Relaxed surfaces of KAg2In3 (P6/mmm)

Miller indices refer to the conventional cell with roughly a = 6.1 Å, c = 4.6 Å. A slab's termination, or an adsorbate's site, needn't be the most stable one. Unless it was free, the lattice is the bulk crystal's, which may come from another functional.

A (10-10) slab (6 Ag, 9 In and 3 K atoms), relaxed in r2SCAN with the first 6 atoms held:
18
Lattice="4.6687 0 0 0 6.1352 0 0 0 29.7287" pbc="T T F"
In 2.334 0 13.093
K 0 3.068 13.093
Ag 0 0 14.864
In 2.334 1.534 15.75
In 2.334 4.601 15.75
Ag 0 3.068 16.635
K 0 0 7.686
In 2.334 3.068 7.826
Ag 0 3.068 9.648
In 2.334 1.494 10.398
In 2.334 4.641 10.398
Ag 0 0 11.377
K 0 0 18.39
In 2.334 3.068 18.469
In 2.334 1.521 21.127
In 2.334 4.614 21.127
Ag 0 3.068 21.344
Ag 0 0 21.585

A (10-10) slab (12 Ag, 18 In and 6 K atoms), relaxed in r2SCAN:
36
Lattice="7.7096 0 0 2.0552 7.4306 0 0 0 31.4998" pbc="T T F"
K 0.003 0.002 7.757
In 3.872 0.018 7.932
Ag 2.625 1.932 9.839
Ag 7.144 5.478 9.792
In 7.639 2.738 10.314
In 4.487 6.498 10.339
In 5.285 0.915 10.364
In 2.124 4.679 10.375
Ag 4.884 3.711 10.866
Ag 2.073 7.428 11.633
In 6.262 2.015 13.033
In 3.57 5.444 13.066
K 7.256 5.568 13.079
K 2.509 1.866 13.163
Ag 9.697 7.366 14.725
Ag 4.941 3.761 15.005
In 5.075 0.929 15.75
In 7.565 2.703 15.715
In 2.248 4.644 15.75
In 4.641 6.585 15.785
Ag 7.265 5.528 16.494
Ag 2.509 1.922 16.775
K 9.697 7.422 18.337
K 4.95 3.721 18.421
In 8.636 3.844 18.434
In 5.944 7.273 18.467
Ag 2.423 1.861 19.866
Ag 7.322 5.577 20.634
In 4.865 0.942 21.135
In 2.372 4.609 21.125
In 7.719 2.79 21.161
In 4.567 6.55 21.186
Ag 5.062 3.81 21.708
Ag 9.581 7.356 21.66
In 6.278 1.84 23.568
K 2.438 1.856 23.743

A (11-20) slab (10 Ag, 15 In and 5 K atoms), relaxed in r2SCAN:
30
Lattice="4.6687 0 0 0 10.6266 0 0 0 30.8981" pbc="T T F"
In 2.334 2.833 7.944
K 0 0.038 9.126
In 2.334 5.53 9.118
Ag 0 3.835 9.43
Ag 0 6.914 9.785
In 2.334 8.099 10.664
In 2.334 2.629 10.921
Ag 0 8.722 12.331
In 2.334 10.54 12.322
Ag 0 1.628 12.437
K 0 5.209 12.522
In 2.334 7.881 13.84
In 2.334 2.615 13.919
Ag 0 3.437 15.449
In 2.334 5.317 15.449
Ag 0 7.152 15.449
K 0 10.538 15.449
In 2.334 2.615 16.979
In 2.334 7.881 17.058
K 0 5.209 18.376
Ag 0 1.628 18.461
Ag 0 8.722 18.567
In 2.334 10.54 18.576
In 2.334 2.629 19.977
In 2.334 8.099 20.234
Ag 0 6.914 21.113
Ag 0 3.835 21.468
K 0 0.038 21.772
In 2.334 5.53 21.78
In 2.334 2.833 22.954

A (21-30) slab (12 Ag, 18 In and 6 K atoms), relaxed in r2SCAN with the first 13 atoms held:
36
Lattice="4.6687 0 0 0 16.2323 0 0 0 28.6135" pbc="T T F"
Ag 0 4.638 12.131
K 0 1.159 12.801
In 2.334 9.276 12.801
Ag 0 13.913 13.47
In 2.334 4.058 13.805
In 2.334 12.174 13.805
Ag 0 10.435 14.139
K 0 6.957 14.809
In 2.334 15.073 14.809
Ag 0 3.478 15.478
In 2.334 1.739 15.813
In 2.334 9.855 15.813
Ag 0 0 16.148
In 2.334 2.745 7.924
K 0 5.67 8.697
In 2.334 0.24 9.51
Ag 0 1.978 9.555
In 2.334 8.665 9.867
Ag 0 15.241 10.488
K 0 11.566 10.597
In 2.334 3.309 10.884
Ag 0 8.003 11.509
In 2.334 6.257 11.661
In 2.334 14.401 11.78
K 0 12.669 16.716
In 2.334 4.516 16.933
Ag 0 5.857 17.767
In 2.334 7.435 17.802
In 2.334 15.533 17.786
Ag 0 8.699 18.659
In 2.334 10.294 18.799
K 0 2.235 19.002
Ag 0 14.624 19.459
Ag 0 11.499 19.718
In 2.334 13.041 20.089
In 2.334 15.931 20.727

A (11-21) slab (20 Ag, 30 In and 10 K atoms), relaxed in r2SCAN with the first 14 atoms held:
60
Lattice="7.7096 0 0 -0.7721 15.3999 0 0 0 28.3786" pbc="T T F"
In 5.075 2.505 12.907
In 4.689 10.205 12.907
In 2.634 1.161 14.189
Ag 0 2.444 14.189
K 2.441 5.011 14.189
In 6.296 5.011 14.189
Ag 4.882 7.578 14.189
In 2.248 8.861 14.189
Ag -0.386 10.144 14.189
K 2.055 12.711 14.189
In 5.91 12.711 14.189
Ag 4.496 15.277 14.189
In -0.193 7.516 15.471
In -0.579 15.216 15.471
In -0.748 15.392 7.892
K 4.723 2.752 8.305
K 4.515 10.455 8.511
In 0.742 2.648 9.028
In 4.607 6.682 9.017
In 0.522 10.429 9.024
In 4.359 14.49 9.029
Ag 2.455 0.356 9.342
Ag 6.926 5.155 9.37
Ag 2.127 8.154 9.377
Ag 6.775 12.948 9.35
In 2.101 5.213 9.886
In 1.944 12.922 9.945
Ag 2.676 2.62 11.282
Ag 4.742 4.84 11.329
Ag 2.271 10.335 11.411
Ag 4.524 12.665 11.361
K 7.295 7.702 11.599
K 0.026 0.003 11.727
In -0.072 3.844 11.733
In 3.51 7.577 11.732
In -0.49 11.483 11.712
In 3.125 15.307 11.717
In 1.373 2.445 16.646
In 4.955 6.178 16.646
K 4.857 10.019 16.652
In 0.985 10.115 16.661
In 4.6 13.939 16.667
K 5.297 2.32 16.779
Ag 0.141 5.182 17.05
Ag -0.414 12.757 17.018
Ag 1.839 15.086 16.968
Ag 2.206 7.402 17.097
In 2.166 12.499 18.433
In 2.782 4.808 18.492
Ag 2.755 1.868 19.002
Ag 5.666 4.866 19.008
Ag 2.427 9.666 19.037
Ag 5.045 12.474 19.028
In -0.248 10.931 19.35
In 0.275 3.34 19.362
In 4.141 7.374 19.35
In 3.588 14.993 19.355
K -0.405 14.967 19.867
K 0.159 7.27 20.074
In 4.859 10.03 20.486
